Relaxed point defects in BaV2O6 (C222)

Each is one defect in a periodic cell, named by the atoms that it adds and removes. Nearby atoms may have rearranged, and its site needn't be the most stable one. Unless it was free, the lattice is the bulk crystal's, which may come from another functional.

One O vacancy (Ba9O53V18, charge +2), loosely relaxed in r2SCAN:
80
Lattice="-4.2395 -6.3337 7.9287 -4.2395 6.3337 7.9287 -8.479 0 -7.9287" pbc="T T T"
O -7.099 0 -5.462
O -9.675 0.06 -2.407
V -11.126 0.887 -2.121
O -4.269 -0.056 -1.743
O -9.319 -2.998 -1.516
O -7.634 2.611 -1.456
O -11.985 -3.581 -1.335
O -6.232 -1.758 -0.578
V -10.599 -3.193 -0.495
O -10.839 1.695 -0.55
O -10.385 4.676 -0.501
Ba -12.67 -6.123 0.03
Ba -8.455 0.141 0.024
O -10.764 -1.627 0.401
O -6.065 1.652 0.529
V -10.578 3.165 0.47
O -10.357 -4.606 0.609
V -6.45 -3.212 0.553
O -9.205 2.802 1.342
O -7.791 -2.886 1.453
O -11.879 3.429 1.454
O -12.775 0.033 1.761
V -11.258 -0.875 1.952
O -4.251 -0.107 1.971
V -2.711 -0.921 2.119
V -5.708 0.888 2.11
V -9.98 -5.396 2.182
O -9.945 0.104 2.308
O -7.09 -0.015 2.407
O -1.433 0.093 2.418
O -11.324 -1.967 3.178
O -14.134 2.048 3.174
O -2.73 -2.016 3.344
O -5.621 1.995 3.316
O -9.945 -4.311 3.42
O -7.085 4.253 3.352
Ba -12.768 -4.145 3.895
Ba -8.514 1.967 3.858
Ba -4.245 -4.233 3.978
Ba -8.531 -2.075 3.968
Ba -12.675 4.218 3.975
O -14.188 -1.995 4.637
O -5.752 -1.986 4.612
O -2.784 1.996 4.605
O -7.106 -4.336 4.661
O -11.183 2.111 4.728
O -9.855 4.473 4.685
O -9.903 -0.04 5.536
O -15.583 0.056 5.53
O -6.99 0.172 5.582
V -5.697 -0.869 5.82
V -7.01 -5.401 5.904
V -14.239 -0.884 5.851
O -4.096 -0.119 5.877
O -12.739 0.049 5.912
V -11.218 0.934 5.886
V -9.186 4.697 6.148
O -7.985 3.38 6.402
O -5.164 3.412 6.427
O -9.263 -2.818 6.551
O -6.58 -4.612 7.443
V -10.604 -3.237 7.437
O -6.113 -1.646 7.394
V -6.455 3.261 7.393
O -10.817 1.609 7.506
Ba -8.551 -0.297 7.919
O -6.341 1.779 8.303
V -6.335 -3.106 8.406
O -10.942 -1.787 8.443
O -6.458 4.651 8.439
O -5.003 -3.429 9.334
O -7.681 -2.762 9.321
O -9.34 2.947 9.413
V -5.772 0.968 9.873
V -11.279 -0.998 10.038
O -12.739 -0.017 10.006
O -7.077 0.01 10.25
O -9.907 -0.076 10.303
Ba -8.453 -2.061 11.863
O -9.936 -0.035 13.52

One O vacancy (Ba9O53V18), loosely relaxed in r2SCAN:
80
Lattice="-4.2395 -6.3337 7.9287 -4.2395 6.3337 7.9287 -8.479 0 -7.9287" pbc="T T T"
O -7.156 -0.115 -5.489
Ba -8.543 -2.086 -3.937
Ba -8.541 2.076 -3.947
O -9.966 -0.017 -2.383
O -7.142 0.041 -2.343
V -11.309 0.936 -2.088
V -5.802 -0.892 -1.974
O -4.331 0.06 -1.762
O -9.628 -3.054 -1.647
O -7.841 2.81 -1.375
O -10.912 1.696 -0.499
O -10.418 4.623 -0.511
V -10.722 -3.208 -0.438
O -6.264 -1.65 -0.399
Ba -8.574 0.195 0.029
O -10.766 -1.675 0.502
O -6.172 1.723 0.52
V -10.649 3.154 0.508
O -10.516 -4.664 0.575
V -6.426 -3.165 0.551
O -9.304 2.793 1.416
O -11.99 3.52 1.427
O -13.448 -3.337 1.47
O -7.742 -2.945 1.524
O -12.783 -0.085 1.907
O -4.342 -0.081 1.94
V -10.067 -5.479 2.117
V -11.243 -0.954 2.089
V -2.839 -0.983 2.121
V -5.791 0.909 2.074
O -7.164 0.017 2.408
O -1.503 -0.013 2.388
O -9.956 0.056 2.443
O -11.313 -2.078 3.299
O -14.231 1.938 3.278
O -5.629 2.025 3.276
O -7.096 4.268 3.253
O -9.974 -4.397 3.354
O -2.896 -2.046 3.382
Ba -8.551 -2.118 3.984
Ba -8.553 2.082 3.97
Ba -4.366 4.285 4.049
O -14.251 -1.965 4.614
O -11.344 2.042 4.593
O -2.881 2.056 4.628
O -7.065 -4.365 4.669
O -5.762 -2.033 4.656
O -9.923 4.329 4.746
O -7.179 0.066 5.494
O -9.986 -0.011 5.564
O -15.665 0.059 5.616
V -5.847 -0.88 5.838
V -11.316 0.96 5.834
V -7.015 -5.456 5.905
V -14.299 -0.89 5.858
O -12.814 0.041 5.962
O -4.332 0.021 5.968
O -9.386 -2.915 6.424
O -7.769 2.765 6.532
O -5.069 3.476 6.562
O -3.935 -3.295 6.854
O -6.389 -4.664 7.401
V -10.69 -3.167 7.403
O -6.32 -1.671 7.413
O -10.924 1.755 7.398
V -6.425 3.085 7.458
V -5.443 -3.193 7.84
Ba -8.58 0.199 7.909
Ba -4.326 5.985 7.985
O -10.81 -1.67 8.406
O -6.211 1.596 8.432
O -6.663 4.528 8.505
O -9.29 2.781 9.345
O -12.806 -0.067 9.837
V -11.282 -0.933 9.982
V -5.809 0.803 10.009
O -7.164 -0.153 10.302
O -9.971 0.046 10.339
Ba -8.553 2.058 11.906
O -10.008 -0.183 13.468

One O vacancy (Ba9O53V18, charge +1, atomic moments summing to 0.9 μB), loosely relaxed in r2SCAN:
80
Lattice="-4.2395 -6.3337 7.9287 -4.2395 6.3337 7.9287 -8.479 0 -7.9287" pbc="T T T"
O -7.091 -0.031 -5.476
O -9.654 0.046 -2.405
V -11.107 0.869 -2.113
O -4.23 -0.064 -1.82
O -9.33 -2.995 -1.514
O -7.607 2.607 -1.486
V -10.616 -3.198 -0.499
O -6.234 -1.726 -0.545
O -10.813 1.668 -0.54
O -10.378 4.654 -0.48
Ba -12.711 -6.187 0.023
Ba -8.431 0.094 0.034
O -10.781 -1.635 0.396
V -6.476 -3.178 0.549
O -6.068 1.67 0.533
V -10.544 3.134 0.482
O -10.387 -4.627 0.588
O -9.147 2.775 1.318
O -7.856 -2.846 1.403
O -5.168 -3.362 1.535
O -11.811 3.378 1.507
O -12.76 0.049 1.742
V -11.266 -0.871 1.948
O -4.253 -0.078 1.962
V -2.703 -0.919 2.113
V -5.699 0.899 2.115
V -9.988 -5.412 2.157
O -9.935 0.087 2.307
O -7.081 -0.011 2.416
O -1.414 0.095 2.419
O -11.345 -1.967 3.173
O -14.13 2.059 3.168
O -5.611 2.007 3.325
O -7.085 4.255 3.322
O -9.956 -4.317 3.389
O -2.749 -2.006 3.355
Ba -12.773 -4.16 3.872
Ba -8.512 1.98 3.865
Ba -8.528 -2.084 3.953
Ba -12.689 4.203 3.969
O -7.111 -4.331 4.631
O -5.75 -1.979 4.609
O -2.77 1.983 4.618
O -14.177 -2.011 4.656
O -11.214 2.068 4.706
O -9.877 4.428 4.657
O -9.874 -0.039 5.543
O -15.549 0.054 5.559
O -6.967 0.185 5.581
V -5.687 -0.869 5.822
V -7.005 -5.401 5.877
V -14.219 -0.904 5.876
O -4.075 -0.137 5.892
V -11.203 0.921 5.891
O -12.707 0.004 5.961
V -9.202 4.676 6.124
O -8.029 3.338 6.389
O -9.24 -2.82 6.546
O -5.092 3.478 6.455
O -3.517 -3.568 6.576
V -6.447 3.268 7.347
O -6.587 -4.609 7.43
V -10.59 -3.235 7.422
O -6.117 -1.649 7.388
O -10.806 1.638 7.487
Ba -8.513 -0.249 7.929
O -6.356 1.753 8.322
V -6.34 -3.115 8.399
O -10.934 -1.771 8.413
O -6.498 4.675 8.461
O -5 -3.441 9.316
O -7.675 -2.768 9.326
V -5.782 0.978 9.863
V -11.272 -0.994 10.011
O -12.733 -0.011 9.966
O -9.904 -0.071 10.287
O -7.075 0.003 10.272
Ba -8.457 -2.055 11.887
Ba -8.469 2.105 11.895
O -9.903 -0.007 13.489

One interstitial O atom (Ba9O55V18), relaxed in r2SCAN with the lattice free:
82
Lattice="4.2248 6.3327 7.9331 4.2123 -6.3528 7.9559 0.0482 0.0428 -23.8592" pbc="T T T"
O 1.507 0.087 -18.279
V 2.809 -0.885 -17.954
O 3.435 3.53 -17.386
O 2.377 -1.645 -16.388
Ba 0.055 0.048 -15.897
V 2.142 -3.119 -15.374
O 2.38 1.713 -15.439
O 4.936 3.592 -14.602
O 3.425 -3.362 -14.382
O 4.302 0.096 -13.915
V 2.79 0.999 -13.846
O 1.473 0.044 -13.513
O 2.822 2.129 -12.668
O 5.686 -1.958 -12.582
Ba 4.327 4.33 -12.031
Ba 4.271 -4.222 -11.925
O 2.82 -2.002 -11.24
O 5.699 2.061 -11.245
O 1.498 0.058 -10.289
O 7.096 0.054 -10.347
V 2.809 -0.924 -10.015
V 5.761 0.986 -10.016
O 4.339 -0.064 -9.915
O 5.011 -3.468 -9.375
O 3.49 3.98 -9.446
O 3.611 2.535 -9.347
V 6.35 -3.152 -8.476
V 2.128 3.133 -8.46
O 2.388 -1.701 -8.445
O 6.255 1.718 -8.441
O 6.129 -1.682 -7.462
V 2.139 -3.165 -7.431
O 2.1 1.745 -7.317
O 4.994 3.511 -6.577
O 3.443 -3.489 -6.484
O 4.258 0.097 -6.086
V 5.722 -0.879 -5.911
V 2.727 0.934 -5.833
O 7.076 0.037 -5.603
O 1.472 -0.087 -5.485
O 5.615 -1.947 -4.685
O 2.817 1.999 -4.599
Ba 4.248 -4.259 -3.983
Ba 4.254 4.275 -3.997
O 2.823 -2.035 -3.272
O 5.651 2.066 -3.284
O 1.446 0.01 -2.368
O 7.108 0.072 -2.425
V 2.779 -0.933 -2.069
V 5.747 0.958 -2.091
O 4.284 -0.019 -1.99
O 5.03 -3.422 -1.424
O 3.459 3.545 -1.411
O 2.376 -1.697 -0.498
O 6.13 1.692 -0.497
V 2.126 3.176 -0.513
Ba 4.256 6.155 0.007
O 6.126 -1.731 0.514
O 2.343 1.668 0.453
O 5.029 3.517 1.403
O 3.287 -3.378 1.581
O 4.257 0.019 1.954
V 2.757 0.935 2.039
V 5.734 -0.943 2.067
O 1.433 -0.015 2.37
O 7.075 -0.008 2.378
O 2.806 2.053 3.226
O 5.662 -2.029 3.283
Ba 4.214 -4.26 4.003
Ba 4.248 4.255 3.974
O 2.806 -2.02 4.692
O 5.663 2.02 4.701
O 7.092 -0.004 5.571
V 5.753 0.923 5.906
O 4.278 -0.03 6.025
O 5.032 -3.455 6.493
O 6.165 1.675 7.483
Ba 4.23 6.253 7.922
O 6.092 -1.733 8.49
V 6.288 3.189 8.459
V 5.712 -0.931 10.05
O 7.074 -0.019 10.327
